Relaxed point defects in Ca2BiAsO6 (Cmc21)

Each is one defect in a periodic cell, named by the atoms that it adds and removes. Nearby atoms may have rearranged, and its site needn't be the most stable one. Unless it was free, the lattice is the bulk crystal's, which may come from another functional.

One O vacancy (As8Bi8Ca16O47), relaxed in r2SCANh:
79
Lattice="-8.8548 0 5.5366 -17.7095 0 0 0 -11.9349 0" pbc="T T T"
Ca -15.043 -4.73 0.01
Ca -11.539 -4.711 0.015
Ca -6.196 -4.664 0.041
Ca -2.704 -4.711 0
Bi -4.395 -1.048 0.021
Ca -1.71 -10.587 0.123
Bi -17.745 -7.048 0.057
Bi -8.856 -7.05 0.054
Bi -13.252 -1.092 0.062
O -14.571 -11.864 1.334
O -5.754 -11.901 1.34
O -3.064 -11.925 1.403
O -4.467 -8.147 1.433
O -16.381 -5.984 1.409
O -10.214 -5.965 1.389
O -19.071 -5.948 1.377
O -7.526 -5.944 1.403
O -8.857 -2.179 1.413
O -17.705 -2.094 1.428
O -11.891 -0.001 1.387
O -13.357 -8.124 1.479
O -17.5 -11.081 1.724
O -8.841 -11.315 1.788
O -4.44 -5.357 1.819
O -13.339 -5.319 1.834
O -10.26 -9.039 1.881
O -7.496 -9.007 1.898
O -20.746 -3.084 1.93
O -11.894 -3.066 1.932
O -5.8 -3.067 1.916
O -14.666 -3.001 1.913
O -19.093 -9.008 1.955
As -8.874 -9.777 2.501
As -17.506 -9.5 2.508
As -13.303 -3.769 2.539
As -4.425 -3.822 2.54
Ca -7.09 -1.3 2.709
Ca -15.971 -1.161 2.736
Bi -22.126 -10.898 2.815
Bi -13.2 -10.856 2.8
Ca -20.392 -7.297 2.778
Ca -11.525 -7.277 2.766
Ca -6.202 -7.249 2.785
Ca -14.954 -7.069 2.837
Bi -17.743 -4.904 2.826
Bi -8.875 -4.911 2.829
Ca -19.472 -1.308 2.787
Ca -10.569 -1.256 2.779
O -14.577 -11.93 4.117
O -19.07 -6.01 4.149
O -23.457 -0.12 4.096
O -11.883 -11.924 4.176
O -17.718 -9.799 4.207
O -8.885 -9.782 4.178
O -10.219 -6.018 4.155
O -7.546 -6.006 4.166
O -16.382 -5.95 4.181
O -22.143 -3.836 4.218
O -13.305 -3.797 4.217
O -20.795 -0.055 4.156
O -17.726 -0.658 4.538
O -8.788 -0.669 4.528
O -14.677 -8.837 4.63
O -22.213 -6.639 4.6
O -13.275 -6.576 4.597
O -20.847 -8.927 4.719
O -11.905 -8.869 4.69
O -25.193 -2.982 4.694
O -19.086 -2.958 4.669
O -16.313 -2.914 4.665
O -10.25 -2.91 4.701
O -23.628 -8.914 4.768
As -22.221 -8.171 5.332
As -13.294 -8.128 5.294
As -17.706 -2.188 5.271
As -8.844 -2.186 5.289
Ca -24.865 -10.838 5.409
Ca -19.434 -10.672 5.473
Ca -15.963 -10.639 5.499
